Relaxed surfaces of Zr11N10Hg4 (R-3m)

Miller indices refer to the conventional cell with roughly a = 3.3 Å, c = 116.6 Å. A slab's termination, or an adsorbate's site, needn't be the most stable one. Unless it was free, the lattice is the bulk crystal's, which may come from another functional.

A (0001) slab (4 Hg, 10 N and 11 Zr atoms), relaxed in r2SCAN with the first 21 atoms held:
25
Lattice="3.2579 0 0 -1.6289 2.8214 0 0 0 50.9779" pbc="T T F"
Zr 0 0 12.368
N 0 1.881 13.612
Zr 1.629 0.94 14.902
N 0 0 16.254
Zr 0 1.881 17.591
N 1.629 0.94 18.89
Zr 0 0 20.2
N 0 1.881 21.531
Zr 1.629 0.94 22.855
N 0 0 24.169
Zr 0 1.881 25.489
N 1.629 0.94 26.809
Zr 0 0 28.123
N 0 1.881 29.447
Zr 1.629 0.94 30.778
N 0 0 32.088
Zr 0 1.881 33.387
N 1.629 0.94 34.724
Zr 0 0 36.076
N 0 1.881 37.366
Zr 1.629 0.94 38.61
Hg 0 0 7.235
Hg 1.629 0.94 9.976
Hg 0 0 41.002
Hg 1.629 0.94 43.743

A (1 0 -1 10) slab (16 Hg, 40 N and 44 Zr atoms), relaxed in r2SCAN with the first 40 atoms held:
100
Lattice="3.2579 0 0 0 39.5339 0 0 0 25.7883" pbc="T T F"
Zr 0 6.704 10.832
Hg 0 14.34 10.898
N 1.629 34.001 10.925
Zr 0 21.867 10.991
Zr 1.629 1.334 11.179
N 0 28.65 11.267
N 1.629 8.18 11.439
Zr 0 35.507 11.524
N 1.629 23.299 11.609
N 0 2.83 11.781
Zr 1.629 30.146 11.869
Zr 0 9.613 12.056
Hg 0 17.139 12.149
N 1.629 37.013 12.123
Zr 0 24.776 12.216
Zr 1.629 4.315 12.386
Hg 1.629 12.17 12.398
N 0 31.662 12.466
Zr 0 38.513 12.724
N 1.629 26.313 12.807
N 0 5.838 12.981
Zr 1.629 33.172 13.064
N 1.629 0.489 13.323
Hg 0 19.981 13.39
Zr 0 27.836 13.403
Zr 1.629 7.375 13.573
Hg 1.629 15.012 13.639
Zr 1.629 22.538 13.732
N 0 34.672 13.665
Zr 0 2.005 13.92
N 1.629 29.321 14.007
N 0 8.851 14.179
N 0 23.971 14.349
Zr 1.629 36.178 14.264
N 1.629 3.501 14.521
Zr 0 30.817 14.609
Zr 1.629 10.284 14.797
Hg 1.629 17.811 14.89
N 0 37.684 14.864
Zr 1.629 25.447 14.956
Hg 0 18.841 7.7
N 0 4.749 7.753
Zr 1.629 31.947 7.787
Zr 0 26.552 8.112
N 0 33.352 8.126
N 1.629 38.917 8.083
Zr 1.629 5.924 8.17
Hg 1.629 13.607 8.27
Zr 1.629 21.272 8.362
Zr 0 0.557 8.509
N 1.629 27.958 8.495
N 0 7.577 8.668
Hg 1.629 16.466 8.81
N 0 22.636 8.788
Zr 1.629 34.769 8.901
N 1.629 2.158 9.098
Zr 0 29.407 9.144
Zr 1.629 8.854 9.316
Hg 0 11.311 9.27
N 0 36.29 9.385
Zr 0 3.608 9.501
Zr 1.629 24.062 9.47
N 1.629 30.984 9.731
Zr 1.629 37.762 9.818
N 0 25.636 10.078
N 1.629 5.135 10.197
Zr 0 32.474 10.342
N 0 39.31 10.53
Hg 1.629 19.248 10.598
Zr 1.629 27.133 10.68
Zr 0 5.018 15.108
Hg 0 12.903 15.19
N 1.629 32.375 15.258
Zr 1.629 39.211 15.446
N 0 27.016 15.591
N 1.629 6.515 15.71
Zr 0 33.923 15.97
N 0 1.167 16.058
Zr 0 8.089 16.318
Zr 1.629 28.543 16.287
N 1.629 35.394 16.403
Hg 1.629 20.84 16.518
Zr 0 23.297 16.472
Zr 1.629 2.744 16.644
N 0 29.993 16.69
Zr 0 36.915 16.887
N 1.629 9.515 17.001
Hg 0 15.685 16.978
N 1.629 24.573 17.12
N 0 4.193 17.293
Zr 1.629 31.594 17.279
Zr 0 10.879 17.426
Hg 0 18.544 17.518
Zr 0 26.227 17.619
Zr 1.629 5.599 17.677
N 0 32.767 17.705
N 1.629 38.333 17.662
Zr 0 0.204 18.002
N 1.629 27.402 18.035
Hg 1.629 13.31 18.088

A (10-17) slab (16 Hg, 40 N and 44 Zr atoms), relaxed in r2SCAN with the first 38 atoms held:
100
Lattice="3.2579 0 0 -1.6289 38.9592 0 0 0 26.3235" pbc="T T F"
N 0 3.901 11.102
N 1.629 9.262 11.138
Hg 1.629 20.593 11.103
N 0 37.499 11.068
Zr 1.629 28.206 11.706
Zr 0 33.587 11.738
Zr 0 0 11.771
Zr 1.629 5.372 11.805
Zr 0 10.753 11.836
Hg 0 18.366 12.439
N 0 29.698 12.405
N 1.629 35.058 12.44
N 1.629 1.46 12.475
N 0 6.822 12.51
N 1.629 12.183 12.545
Hg 1.629 23.341 12.541
Zr 0 25.868 13.062
Zr 1.629 31.175 13.106
Zr 0 36.522 13.143
Zr 0 2.914 13.18
Zr 1.629 8.261 13.218
Zr 0 13.568 13.262
Hg 1.629 16.095 13.783
N 1.629 27.253 13.778
N 0 32.614 13.813
N 1.629 37.976 13.848
N 1.629 4.378 13.883
N 0 9.738 13.919
Hg 0 21.07 13.884
Zr 0 28.683 14.487
Zr 1.629 34.064 14.519
Zr 1.629 0.477 14.552
Zr 0 5.848 14.585
Zr 1.629 11.23 14.617
Hg 1.629 18.843 15.22
N 1.629 30.174 15.186
N 0 35.535 15.221
N 0 1.937 15.256
Zr 0 25.089 7.629
Zr 0 2.041 7.842
Hg 1.63 14.659 7.801
Zr 1.629 7.447 7.863
N 1.629 26.399 8.108
N 1.629 3.422 8.317
N 0 8.839 8.314
Hg 0.001 20.057 8.276
N 0 31.884 8.514
N 1.629 37.178 8.556
Zr 0 38.347 8.907
Zr 0 4.822 9.036
Zr 0 27.701 9.033
Zr 1.629 33.037 9.023
Zr 1.629 10.185 9.169
Hg 1.628 17.667 9.418
Hg 0.002 22.76 9.407
N 0 0.998 9.708
N 1.629 6.348 9.735
N 0 11.709 9.709
N 1.629 29.171 9.658
N 0 34.573 9.735
Zr 1.629 25.303 10.225
Zr 0 30.623 10.159
Zr 1.629 35.998 10.257
Zr 0 7.776 10.449
Zr 1.629 12.97 10.416
Zr 1.629 2.442 10.45
Hg -0.001 15.497 10.877
N 0 26.757 11.002
N 1.629 32.092 10.977
N 1.629 7.344 15.347
N 0 12.679 15.322
Hg 0.001 23.939 15.446
Zr 1.629 26.466 15.907
Zr 0 31.66 15.875
Zr 1.629 36.994 15.873
Zr 1.629 3.438 16.067
Zr 1.629 14.133 16.098
Zr 0 8.812 16.164
N 0 4.863 16.588
N 0 27.727 16.615
N 1.629 33.088 16.589
N 0 38.438 16.615
N 1.629 10.265 16.665
Hg -0.002 16.676 16.917
Hg 1.63 21.769 16.905
Zr 1.629 29.251 17.154
Zr 1.629 6.399 17.3
Zr 0 11.735 17.291
Zr 0 34.613 17.287
Zr 0 1.089 17.416
N 1.629 2.258 17.767
N 0 7.552 17.809
Hg -0.001 19.379 18.048
N 0 30.597 18.009
N 1.629 36.014 18.006
N 1.629 13.037 18.215
Hg 1.628 24.777 18.523
Zr 1.628 31.989 18.461
Zr 0 37.395 18.482
Zr 0 14.347 18.695

A (10-14) slab (16 Hg, 40 N and 44 Zr atoms), relaxed in r2SCAN with the first 36 atoms held:
100
Lattice="3.2579 0 0 0 38.5828 0 0 0 25.8809" pbc="T T F"
Zr 0 32.952 11.116
N 1.629 3.664 11.151
Zr 0 12.876 11.193
Hg 1.629 22.674 11.178
N 0 29.025 11.501
Zr 1.629 38.308 11.536
N 0 9.008 11.572
Hg 1.629 15.358 11.895
Zr 0 25.157 11.88
N 1.629 34.368 11.922
Zr 0 5.08 11.957
N 0 1.131 12.344
Zr 1.629 30.448 12.307
Zr 1.629 10.445 12.376
Hg 0 20.313 12.354
N 1.629 26.487 12.695
Zr 0 35.777 12.729
N 1.629 6.476 12.765
N 0 31.832 13.116
Zr 1.629 2.53 13.152
N 0 11.821 13.186
Hg 1.629 17.995 13.526
Zr 0 27.863 13.505
N 1.629 37.177 13.537
Zr 0 7.86 13.574
Zr 1.629 33.227 13.924
N 0 3.939 13.959
Zr 1.629 13.151 14.001
Hg 0 22.949 13.986
Zr 0 0 14.344
N 1.629 29.3 14.309
N 1.629 9.283 14.38
Hg 0 15.633 14.703
Zr 1.629 25.432 14.688
N 0 34.643 14.73
Zr 1.629 5.355 14.765
Zr 1.629 2.026 7.758
N 0 11.39 7.803
N 0 31.474 7.778
Hg 1.629 17.375 7.897
Zr 0 27.327 8.02
Zr 0 7.349 8.143
N 1.629 36.753 8.19
N 0 3.379 8.338
Zr 1.629 12.462 8.309
Hg 0 22.498 8.268
Zr 1.629 32.589 8.352
Zr 0 37.899 8.627
Hg 0 14.956 8.691
N 1.629 28.684 8.724
N 1.629 8.641 8.804
Zr 1.629 24.923 9.003
Zr 1.629 4.711 9.147
Hg 1.629 20.056 9.144
N 0 34.073 9.192
Zr 0 30.114 9.359
N 1.629 0.86 9.544
Zr 0 10.097 9.508
Zr 1.629 35.467 9.8
N 0 6.213 9.948
N 0 26.189 9.894
N 1.629 31.539 10.24
N 1.629 11.54 10.325
Zr 0 2.249 10.389
Hg 0 17.737 10.702
Zr 1.629 27.558 10.709
N 0 36.882 10.712
Zr 1.629 7.571 10.826
Zr 0 30.737 15.055
N 1.629 1.426 15.168
Zr 0 10.749 15.172
Hg 1.629 20.57 15.179
Zr 1.629 36.058 15.492
N 0 6.769 15.64
N 0 26.768 15.556
N 1.629 32.095 15.933
N 1.629 12.118 15.987
Zr 0 2.841 16.081
N 0 37.448 16.337
Zr 1.629 28.211 16.373
Zr 1.629 8.194 16.522
N 1.629 4.235 16.689
Hg 0 18.252 16.737
Zr 0 33.596 16.734
Zr 0 13.385 16.878
N 0 29.667 17.077
N 0 9.623 17.157
Hg 1.629 23.352 17.19
Zr 1.629 0.409 17.254
Zr 0 5.718 17.529
N 1.629 34.929 17.543
Hg 1.629 15.809 17.613
Zr 0 25.846 17.572
N 0 1.555 17.691
Zr 1.629 30.959 17.738
Zr 1.629 10.981 17.86
Hg 0 20.933 17.984
N 1.629 6.834 18.103
N 1.629 26.918 18.078
Zr 0 36.281 18.123

A (10-11) slab (16 Hg, 40 N and 44 Zr atoms), relaxed in r2SCAN with the first 38 atoms held:
100
Lattice="3.2579 0 0 -1.6289 38.4104 0 0 0 26.1854" pbc="T T F"
N 0 6.643 11.035
Zr 0 2.68 11.132
N 1.629 37.136 11.229
Zr 1.629 33.169 11.326
N 1.629 29.224 11.422
Zr 1.629 25.339 11.517
Hg 1.629 20.473 11.637
N 1.629 11.943 11.846
Zr 1.629 7.964 11.943
N 1.629 4.026 12.039
Zr 1.629 0.069 12.136
N 0 34.522 12.233
Zr 0 30.584 12.33
N 0 26.606 12.427
Hg 0 18.076 12.636
Zr 0 13.21 12.755
Zr 0 5.379 12.947
N 0 9.325 12.85
N 0 1.412 13.044
Zr 1.629 35.869 13.141
N 1.629 31.905 13.238
Zr 1.629 27.919 13.336
Hg 1.629 22.983 13.457
Hg 1.629 15.634 13.637
Zr 1.629 10.699 13.758
N 1.629 6.712 13.855
Zr 1.629 2.749 13.952
N 0 37.206 14.049
Zr 0 33.238 14.146
N 0 29.293 14.243
Zr 0 25.408 14.338
Hg 0 20.542 14.457
N 0 12.012 14.666
Zr 0 8.033 14.764
N 0 4.095 14.86
Zr 0 0.138 14.957
N 1.629 34.591 15.054
Zr 1.629 30.653 15.15
Hg 1.627 15.225 7.637
Zr 1.629 35.743 7.73
Hg 1.629 22.865 7.802
Zr 1.629 27.767 7.831
N 1.629 31.842 7.879
Zr 1.629 10.556 8.347
Zr 0 32.96 8.4
N 0 37.05 8.402
Zr 1.629 2.625 8.476
N 1.629 6.671 8.497
Hg 0.001 20.328 8.464
Zr 0 25.285 8.633
N 0 29.064 8.645
Zr 0 7.774 9.016
N 0 11.889 9.002
N 0 3.886 9.224
Zr 1.629 38.327 9.308
Zr 1.629 30.443 9.393
N 1.629 34.443 9.421
Hg 1.629 17.947 9.551
N 1.629 26.498 9.609
Zr 1.629 13.093 9.906
Zr 1.629 5.265 10.028
N 1.629 9.263 10.055
N 1.629 1.353 10.211
N 0 31.808 10.403
Zr 0 35.777 10.367
Zr 0 27.799 10.526
Hg 0 15.547 10.717
Hg 0 22.915 10.695
Zr 0 10.62 10.979
N 1.628 26.653 15.307
Zr 1.629 13.391 15.545
Hg 1.631 18.192 15.505
Zr 1.629 5.454 15.696
N 1.629 9.393 15.658
N 1.629 1.472 15.915
N 0 31.956 16.075
Zr 0 35.952 16.079
Zr 0 28.044 16.231
Hg -0.002 23.089 16.54
N 0 6.766 16.663
Zr 0 10.823 16.655
Hg 0.003 15.85 16.658
N 1.629 37.289 16.785
Zr 0 2.857 16.891
N 1.629 29.41 17.059
Zr 1.629 33.437 17.077
Zr 1.629 25.563 17.228
N 1.629 12.144 17.515
Hg 1.628 20.662 17.54
N 0 34.55 17.592
Zr 1.629 0.31 17.738
N 1.629 4.239 17.655
Zr 1.629 8.3 17.673
N -0.001 26.586 17.814
Zr 0 30.669 17.788
N 0 9.387 18.188
Zr 0 13.382 18.165
N 0 1.373 18.379
Zr 0 5.517 18.367
Hg -0.002 18.141 18.572

A (01-12) slab (16 Hg, 40 N and 44 Zr atoms), relaxed in r2SCAN with the first 38 atoms held:
100
Lattice="3.2579 0 0 0 38.445 0 0 0 26.0922" pbc="T T F"
N 0 31.67 10.934
Zr 0 35.63 11.128
N 0 1.135 11.322
Hg 1.629 20.247 11.317
Zr 0 5.098 11.516
Zr 1.629 25.109 11.555
N 0 9.04 11.709
N 1.629 28.991 11.745
Zr 0 12.922 11.899
Zr 1.629 32.932 11.938
Hg 0 17.783 12.137
N 1.629 36.896 12.132
Zr 1.629 2.401 12.326
N 1.629 6.361 12.52
N 0 26.306 12.555
Zr 1.629 10.344 12.715
Zr 0 30.281 12.75
N 0 34.215 12.942
Hg 1.629 15.275 12.956
Zr 0 38.169 13.136
N 0 3.678 13.33
Hg 1.629 22.617 13.316
Zr 0 7.612 13.522
Zr 1.629 27.548 13.557
N 0 11.587 13.717
N 1.629 31.532 13.753
Zr 1.629 35.492 13.946
N 1.629 0.997 14.14
Hg 0 20.109 14.135
Zr 1.629 4.96 14.334
Zr 0 24.971 14.373
N 1.629 8.902 14.527
N 0 28.853 14.563
Zr 1.629 12.784 14.717
Zr 0 32.794 14.756
Hg 1.629 17.645 14.955
N 0 36.758 14.95
Zr 0 2.263 15.144
Hg 1.629 22.941 7.644
Zr 0 38.411 7.672
N 0 4.021 7.985
Zr 0 7.916 8.106
Zr 1.629 27.806 8.059
Hg 0 20.361 8.162
N 0 12.011 8.357
N 1.629 31.876 8.418
Zr 1.629 35.767 8.423
N 1.629 1.189 8.537
Zr 1.629 5.088 8.587
Zr 0 25.28 8.674
N 1.629 9.118 8.916
Zr 1.629 12.992 9.016
N 0 29.047 8.97
Zr 0 32.95 9.043
Hg 1.629 17.916 9.089
N 0 37.028 9.339
Zr 0 2.504 9.398
N 0 6.515 9.703
N 1.629 26.412 9.742
Zr 0 10.437 9.823
Zr 1.629 30.362 9.808
Hg 0 15.429 9.856
N 1.629 34.352 10.148
Zr 1.629 38.258 10.351
N 1.629 3.811 10.496
Hg 0 22.751 10.538
Zr 1.629 7.743 10.766
N 1.629 11.759 10.849
Zr 0 27.642 10.752
N 0 6.246 15.368
N 1.629 26.134 15.42
Zr 0 10.253 15.522
Zr 1.629 30.152 15.493
Hg 0 15.143 15.733
N 1.629 34.072 15.731
Zr 1.629 38.051 16.042
N 1.629 3.524 16.169
Hg 0 22.458 16.423
Zr 0 27.446 16.447
Zr 1.629 7.535 16.471
N 1.629 11.485 16.532
N 0 31.357 16.558
N 0 0.929 16.943
Zr 0 35.456 17.008
Hg 1.629 19.968 17.185
Zr 0 4.945 17.272
N 0 8.854 17.309
Zr 1.629 24.896 17.255
N 1.629 28.779 17.348
N 1.629 36.601 17.471
Zr 0 12.619 17.598
Zr 1.629 32.796 17.672
Zr 1.629 2.127 17.787
N 1.629 6.025 17.873
N 0 25.88 17.915
Hg 0 17.53 18.123
Zr 1.629 10.095 18.217
Zr 0 29.972 18.158
N 0 33.82 18.294
Hg 1.629 14.955 18.631
